Relaxed point defects in Ba3SbI3 (R3c)

Each is one defect in a periodic cell, named by the atoms that it adds and removes. Nearby atoms may have rearranged, and its site needn't be the most stable one. Unless it was free, the lattice is the bulk crystal's, which may come from another functional.

One interstitial H atom (Ba24HI24Sb8, charge +1), loosely relaxed in r2SCAN+rVV10:
57
Lattice="0 8.6975 -11.9655 -7.5322 -4.3487 -11.9655 -7.5322 4.3487 11.9655" pbc="T T T"
Sb -7.563 4.388 -22.473
H -8.472 5.65 -18.315
Sb -7.401 4.257 -17.972
Ba -8.508 1.888 -15.598
Ba -4.896 4.876 -15.584
Ba -9.206 6.4 -15.612
I -6.419 -0.41 -13.918
I -12.26 5.835 -13.925
I -3.95 7.805 -13.894
Sb -7.531 4.373 -13.521
I -10.388 1.48 -12.438
I -3.6 3.388 -12.432
I -8.656 8.284 -12.437
Ba -6.599 1.975 -11.197
Ba -10.097 4.781 -11.215
Ba -5.938 6.397 -11.194
I -8.625 -0.412 -9.457
I -2.857 5.82 -9.461
I -11.171 7.731 -9.463
Sb -7.564 4.38 -9.024
Ba -14.168 6.23 -8.374
Ba -5.859 -2.281 -8.296
Ba -2.619 9.115 -8.29
I -4.724 1.486 -7.941
I -11.498 3.407 -7.928
I -6.446 8.273 -7.917
Ba -8.492 1.96 -6.738
Ba -5.01 4.796 -6.731
Ba -9.214 6.396 -6.746
I -11.132 -1.011 -6.465
I -10.404 10.19 -6.462
I -1.11 3.974 -6.45
Ba -2.558 0.448 -5.244
Ba -13.469 2.052 -5.236
Ba -6.61 10.676 -5.233
I -6.483 -0.484 -4.978
I -12.355 5.968 -5.002
I -3.855 7.745 -4.975
Sb -7.576 4.39 -4.561
I -10.403 1.482 -3.485
I -3.635 3.378 -3.472
I -8.634 8.303 -3.479
Ba -6.655 1.972 -2.267
Ba -10.117 4.812 -2.281
Ba -5.92 6.374 -2.271
Ba -12.532 0.446 -0.757
Ba -1.654 2.052 -0.755
Ba -8.482 10.669 -0.764
Sb -7.566 4.377 -0.072
I -4.723 1.509 1.042
I -11.449 3.37 1.016
I -6.466 8.245 0.972
Ba -8.444 1.962 2.247
Ba -5.006 4.811 2.24
Ba -9.189 6.357 2.243
Sb -7.531 4.382 4.442
Sb -7.556 4.387 8.928

One interstitial H atom (Ba24HI24Sb8, charge -1), loosely relaxed in r2SCAN+rVV10:
57
Lattice="0 8.6975 -11.9655 -7.5322 -4.3487 -11.9655 -7.5322 4.3487 11.9655" pbc="T T T"
Sb -7.531 4.393 -22.454
Sb -7.595 4.279 -17.993
Ba -8.505 1.852 -15.656
Ba -5.016 4.588 -15.736
Ba -9.145 6.292 -15.703
I -3.989 7.514 -14.139
I -12.203 5.887 -13.909
I -6.453 -0.397 -13.814
Sb -7.542 4.273 -13.508
I -8.803 8.161 -12.492
I -3.487 3.384 -12.394
I -10.396 1.444 -12.343
Ba -5.933 6.345 -11.288
Ba -10.092 4.752 -11.19
Ba -6.425 2.053 -11.132
I -2.886 5.874 -9.425
I -11.183 7.649 -9.413
I -8.181 -0.159 -9.288
Sb -7.549 4.455 -8.984
Ba -2.639 9.246 -8.358
Ba -5.88 -2.401 -8.159
Ba -14.227 6.279 -8.247
I -11.567 3.179 -8.103
I -4.512 1.605 -7.911
I -6.391 8.32 -7.807
Ba -8.551 2.074 -6.695
Ba -4.983 4.837 -6.696
Ba -9.14 6.479 -6.693
I -11.051 -0.962 -6.385
I -1.089 3.888 -6.44
I -10.377 10.128 -6.42
Ba -13.442 1.992 -5.268
Ba -2.536 0.397 -5.201
I -6.544 -0.381 -5.073
Ba -6.545 10.691 -5.111
I -12.2 5.661 -5.014
I -3.921 7.696 -4.845
Sb -7.543 4.441 -4.51
I -10.41 1.548 -3.45
I -3.632 3.296 -3.392
I -8.592 8.308 -3.426
Ba -6.725 1.896 -2.32
Ba -10.072 4.794 -2.189
Ba -5.905 6.362 -2.164
Ba -8.529 10.755 -0.752
Ba -12.557 0.492 -0.735
Ba -1.775 2.192 -0.411
Sb -7.506 4.298 -0.034
I -5.156 1.051 0.738
I -6.525 8.376 0.925
I -11.428 3.348 1.11
H -3.025 2.525 1.952
Ba -8.458 1.856 2.244
Ba -4.798 4.327 2.247
Ba -9.006 6.313 2.282
Sb -7.481 4.245 4.457
Sb -7.582 4.475 8.989

One interstitial H atom (Ba24HI24Sb8, atomic moments summing to 0.4 μB), relaxed in r2SCAN+rVV10:
57
Lattice="0 8.6975 -11.9655 -7.5322 -4.3487 -11.9655 -7.5322 4.3487 11.9655" pbc="T T T"
Sb -7.551 4.395 -22.46
H -8.286 5.962 -18.659
Sb -7.393 4.126 -17.924
Ba -9.122 6.311 -15.844
Ba -8.546 1.89 -15.614
Ba -4.899 4.72 -15.626
I -12.192 5.867 -13.973
I -6.448 -0.412 -13.912
I -3.963 7.722 -13.937
Sb -7.533 4.375 -13.533
I -8.643 8.278 -12.458
I -10.427 1.505 -12.441
I -3.597 3.37 -12.411
Ba -10.086 4.806 -11.252
Ba -6.613 1.98 -11.204
Ba -5.931 6.402 -11.206
I -8.689 -0.347 -9.487
I -11.148 7.692 -9.454
I -2.859 5.868 -9.441
Sb -7.56 4.387 -9.027
Ba -14.142 6.235 -8.314
Ba -2.513 9.19 -8.169
Ba -6.055 -2.28 -8.136
I -11.502 3.364 -8.001
I -4.722 1.504 -7.937
I -6.477 8.311 -7.935
Ba -8.5 1.973 -6.726
Ba -5 4.799 -6.745
Ba -9.177 6.392 -6.736
I -1.109 3.95 -6.45
I -10.456 10.192 -6.455
I -11.211 -0.909 -6.449
Ba -2.575 0.437 -5.23
Ba -13.454 2.041 -5.236
Ba -6.635 10.687 -5.223
I -12.185 5.783 -4.964
I -3.933 7.74 -4.981
I -6.467 -0.393 -4.95
Sb -7.542 4.38 -4.541
I -10.402 1.501 -3.453
I -3.626 3.365 -3.457
I -8.631 8.304 -3.469
Ba -6.636 1.959 -2.237
Ba -10.104 4.772 -2.237
Ba -5.934 6.379 -2.249
Ba -12.523 0.442 -0.725
Ba -1.648 2.054 -0.727
Ba -8.494 10.694 -0.741
Sb -7.565 4.365 -0.044
I -6.48 8.274 0.942
I -4.701 1.468 1.04
I -11.519 3.36 1.082
Ba -5.009 4.764 2.25
Ba -8.518 1.958 2.261
Ba -9.185 6.377 2.255
Sb -7.571 4.377 4.439
Sb -7.561 4.4 8.941
